Relaxed structures from a DFT study of CH3CCH3 adsorbed on N/Ti-terminated TiN(100)

They can include metastable forms and reference structures, such as a clean host or a free molecule. Learned potentials proposed many of the starting structures, and made any amorphous part.

A slab (C3H6N48Ti48), relaxed in rev-vdW-DF2 with the first 48 atoms held:
105
Lattice="10.7848 0 0 -4.148 9.9552 0 0 0 22.5" pbc="T T F"
N 0.01 0 6
Ti 2.084 0.415 6
N 4.158 0.83 6
Ti 6.232 1.244 6
N 8.306 1.659 6
Ti -0.405 2.074 6
N 1.669 2.489 6
Ti 3.743 2.904 6
N 5.817 3.318 6
Ti 7.891 3.733 6
N -0.82 4.148 6
Ti 1.254 4.563 6
N 3.328 4.978 6
Ti 5.402 5.392 6
N 7.476 5.807 6
Ti -1.234 6.222 6
N 0.84 6.637 6
Ti 2.914 7.052 6
N 4.988 7.466 6
Ti 7.062 7.881 6
N -1.649 8.296 6
Ti 0.425 8.711 6
N 2.499 9.126 6
Ti 4.573 9.54 6
Ti 0.01 0 8.115
N 2.084 0.415 8.115
Ti 4.158 0.83 8.115
N 6.232 1.244 8.115
Ti 8.306 1.659 8.115
N -0.405 2.074 8.115
Ti 1.669 2.489 8.115
N 3.743 2.904 8.115
Ti 5.817 3.318 8.115
N 7.891 3.733 8.115
Ti -0.82 4.148 8.115
N 1.254 4.563 8.115
Ti 3.328 4.978 8.115
N 5.402 5.392 8.115
Ti 7.476 5.807 8.115
N -1.234 6.222 8.115
Ti 0.84 6.637 8.115
N 2.914 7.052 8.115
Ti 4.988 7.466 8.115
N 7.062 7.881 8.115
Ti -1.649 8.296 8.115
N 0.425 8.711 8.115
Ti 2.499 9.126 8.115
N 4.573 9.54 8.115
N 0.01 0.001 10.243
Ti 2.082 0.404 10.208
N 4.158 0.83 10.242
Ti 6.234 1.248 10.209
N 8.306 1.659 10.236
Ti -0.407 2.082 10.226
N 1.67 2.49 10.239
Ti 3.742 2.905 10.21
N 5.815 3.316 10.238
Ti 7.893 3.743 10.231
N -0.821 4.156 10.242
Ti 1.244 4.575 10.228
N 3.331 4.976 10.238
Ti 5.414 5.392 10.226
N 7.48 5.81 10.23
Ti -1.237 6.241 10.239
N 0.834 6.636 10.229
Ti 2.898 7.043 10.223
N 4.989 7.467 10.238
Ti 7.088 7.879 10.226
Ti 0.405 8.698 10.229
N 2.498 9.126 10.236
Ti 4.579 9.542 10.207
N -1.649 8.293 10.27
Ti -0.003 0.012 12.235
Ti 4.167 0.838 12.231
Ti 8.297 1.65 12.23
Ti 1.683 2.487 12.229
Ti 5.814 3.302 12.23
Ti -0.807 4.064 12.232
Ti 3.345 4.966 12.231
Ti 7.392 5.774 12.233
Ti 0.929 6.642 12.233
Ti 4.968 7.48 12.223
Ti 2.504 9.143 12.221
N 2.086 0.419 12.399
N 6.231 1.243 12.381
N -0.403 2.068 12.398
N 3.744 2.901 12.383
N 7.891 3.725 12.388
N 1.256 4.556 12.382
N 5.391 5.389 12.395
N 2.924 7.057 12.394
N 7.045 7.887 12.351
Ti -1.661 8.365 12.357
N 0.438 8.723 12.356
N 4.571 9.542 12.38
N -1.232 6.201 12.572
C -1.359 6.837 13.909
H 7.263 6.389 14.33
H 0.811 7.247 14.332
C -2.503 6.283 14.761
C -0.092 6.762 14.763
H 8.434 5.219 15.038
H 0.173 5.721 15.042
H -2.577 6.86 15.697
H -0.244 7.325 15.697

A slab (C3H6N48Ti48), relaxed in rev-vdW-DF2 with the first 48 atoms held:
105
Lattice="10.7848 0 0 -4.148 9.9552 0 0 0 22.5" pbc="T T F"
N 0.01 0 6
Ti 2.084 0.415 6
N 4.158 0.83 6
Ti 6.232 1.244 6
N 8.306 1.659 6
Ti -0.405 2.074 6
N 1.669 2.489 6
Ti 3.743 2.904 6
N 5.817 3.318 6
Ti 7.891 3.733 6
N -0.82 4.148 6
Ti 1.254 4.563 6
N 3.328 4.978 6
Ti 5.402 5.392 6
N 7.476 5.807 6
Ti -1.234 6.222 6
N 0.84 6.637 6
Ti 2.914 7.052 6
N 4.988 7.466 6
Ti 7.062 7.881 6
N -1.649 8.296 6
Ti 0.425 8.711 6
N 2.499 9.126 6
Ti 4.573 9.54 6
Ti 0.01 0 8.115
N 2.084 0.415 8.115
Ti 4.158 0.83 8.115
N 6.232 1.244 8.115
Ti 8.306 1.659 8.115
N -0.405 2.074 8.115
Ti 1.669 2.489 8.115
N 3.743 2.904 8.115
Ti 5.817 3.318 8.115
N 7.891 3.733 8.115
Ti -0.82 4.148 8.115
N 1.254 4.563 8.115
Ti 3.328 4.978 8.115
N 5.402 5.392 8.115
Ti 7.476 5.807 8.115
N -1.234 6.222 8.115
Ti 0.84 6.637 8.115
N 2.914 7.052 8.115
Ti 4.988 7.466 8.115
N 7.062 7.881 8.115
Ti -1.649 8.296 8.115
N 0.425 8.711 8.115
Ti 2.499 9.126 8.115
N 4.573 9.54 8.115
Ti 2.085 0.456 10.228
N 4.156 0.831 10.244
Ti 6.224 1.236 10.218
N 8.312 1.661 10.245
Ti -0.367 2.091 10.227
N 1.67 2.49 10.237
Ti 3.708 2.888 10.226
N 5.811 3.316 10.245
Ti 7.898 3.741 10.216
N -0.818 4.147 10.244
Ti 1.253 4.524 10.226
Ti 5.405 5.397 10.225
N 7.475 5.808 10.24
Ti -1.24 6.212 10.218
N 0.839 6.63 10.245
Ti 2.917 7.056 10.225
N 4.987 7.466 10.245
Ti 7.058 7.876 10.225
N -1.65 8.303 10.245
Ti 0.429 8.72 10.216
N 2.5 9.125 10.24
Ti 4.569 9.535 10.225
N 0.012 0.003 10.251
N 3.326 4.974 10.256
Ti 0.011 0.002 12.243
Ti 4.159 0.827 12.241
Ti 8.303 1.658 12.231
Ti 5.822 3.317 12.23
Ti -0.823 4.147 12.241
Ti 7.475 5.807 12.237
Ti 0.836 6.641 12.23
Ti 4.987 7.465 12.241
Ti -1.649 8.292 12.231
Ti 2.499 9.124 12.237
Ti 3.328 4.978 12.251
N 2.095 0.392 12.362
N 6.236 1.244 12.382
N -0.43 2.076 12.362
N 3.773 2.897 12.351
N 7.889 3.731 12.382
N 1.236 4.588 12.352
N 5.401 5.389 12.392
N -1.236 6.226 12.382
N 2.911 7.049 12.392
N 7.063 7.884 12.389
N 0.424 8.708 12.383
N 4.575 9.543 12.389
Ti 1.679 2.504 12.531
C 1.711 2.541 14.565
H 3.657 1.586 14.81
H 0.068 3.953 14.823
C 2.734 1.817 15.377
C 0.654 3.203 15.388
H 2.341 0.842 15.738
H -0.079 2.46 15.771
H 3.038 2.379 16.284
H 1.066 3.713 16.283

A slab (C3H6N48Ti48), relaxed in rev-vdW-DF2 with the first 48 atoms held:
105
Lattice="10.7848 0 0 -4.148 9.9552 0 0 0 22.5" pbc="T T F"
N 0.01 0 6
Ti 2.084 0.415 6
N 4.158 0.83 6
Ti 6.232 1.244 6
N 8.306 1.659 6
Ti -0.405 2.074 6
N 1.669 2.489 6
Ti 3.743 2.904 6
N 5.817 3.318 6
Ti 7.891 3.733 6
N -0.82 4.148 6
Ti 1.254 4.563 6
N 3.328 4.978 6
Ti 5.402 5.392 6
N 7.476 5.807 6
Ti -1.234 6.222 6
N 0.84 6.637 6
Ti 2.914 7.052 6
N 4.988 7.466 6
Ti 7.062 7.881 6
N -1.649 8.296 6
Ti 0.425 8.711 6
N 2.499 9.126 6
Ti 4.573 9.54 6
Ti 0.01 0 8.115
N 2.084 0.415 8.115
Ti 4.158 0.83 8.115
N 6.232 1.244 8.115
Ti 8.306 1.659 8.115
N -0.405 2.074 8.115
Ti 1.669 2.489 8.115
N 3.743 2.904 8.115
Ti 5.817 3.318 8.115
N 7.891 3.733 8.115
Ti -0.82 4.148 8.115
N 1.254 4.563 8.115
Ti 3.328 4.978 8.115
N 5.402 5.392 8.115
Ti 7.476 5.807 8.115
N -1.234 6.222 8.115
Ti 0.84 6.637 8.115
N 2.914 7.052 8.115
Ti 4.988 7.466 8.115
N 7.062 7.881 8.115
Ti -1.649 8.296 8.115
N 0.425 8.711 8.115
Ti 2.499 9.126 8.115
N 4.573 9.54 8.115
Ti 2.081 0.409 10.225
Ti 6.233 1.286 10.228
N 8.304 1.66 10.244
Ti -0.412 2.065 10.218
N 1.676 2.491 10.245
Ti 3.781 2.92 10.228
N 5.818 3.319 10.237
Ti 7.856 3.717 10.226
N -0.825 4.145 10.245
Ti 1.261 4.571 10.216
N 3.33 4.976 10.244
Ti 5.402 5.354 10.226
Ti -1.232 6.227 10.225
N 0.838 6.637 10.24
Ti 2.908 7.041 10.218
N 4.987 7.46 10.245
Ti 7.065 7.886 10.225
N -1.649 8.296 10.245
Ti 0.421 8.705 10.225
N 2.498 9.133 10.245
Ti 4.577 9.55 10.216
N -4.137 9.954 10.24
N 4.16 0.832 10.251
N 7.474 5.804 10.256
Ti 4.159 0.831 12.243
Ti 8.307 1.657 12.242
Ti 1.666 2.487 12.231
Ti -0.814 4.147 12.23
Ti 3.326 4.977 12.241
Ti 0.838 6.637 12.237
Ti 4.985 7.471 12.23
Ti -1.65 8.294 12.241
Ti 2.499 9.122 12.231
Ti -4.138 9.954 12.237
Ti 7.476 5.807 12.251
N 2.086 0.417 12.389
N 6.243 1.222 12.363
N -0.401 2.074 12.382
N 3.719 2.905 12.363
N 7.922 3.727 12.35
N 1.253 4.561 12.383
N 5.384 5.418 12.351
N -1.236 6.218 12.392
N 2.912 7.055 12.382
N 7.059 7.878 12.392
N 0.426 8.713 12.389
N 4.572 9.538 12.383
Ti 5.828 3.334 12.531
C 5.869 3.383 14.565
H 7.815 2.43 14.808
H 4.237 4.807 14.82
C 6.896 2.664 15.378
C 4.817 4.054 15.387
H 6.502 1.691 15.744
H 4.079 3.316 15.768
H 7.202 3.229 16.282
H 5.231 4.561 16.283
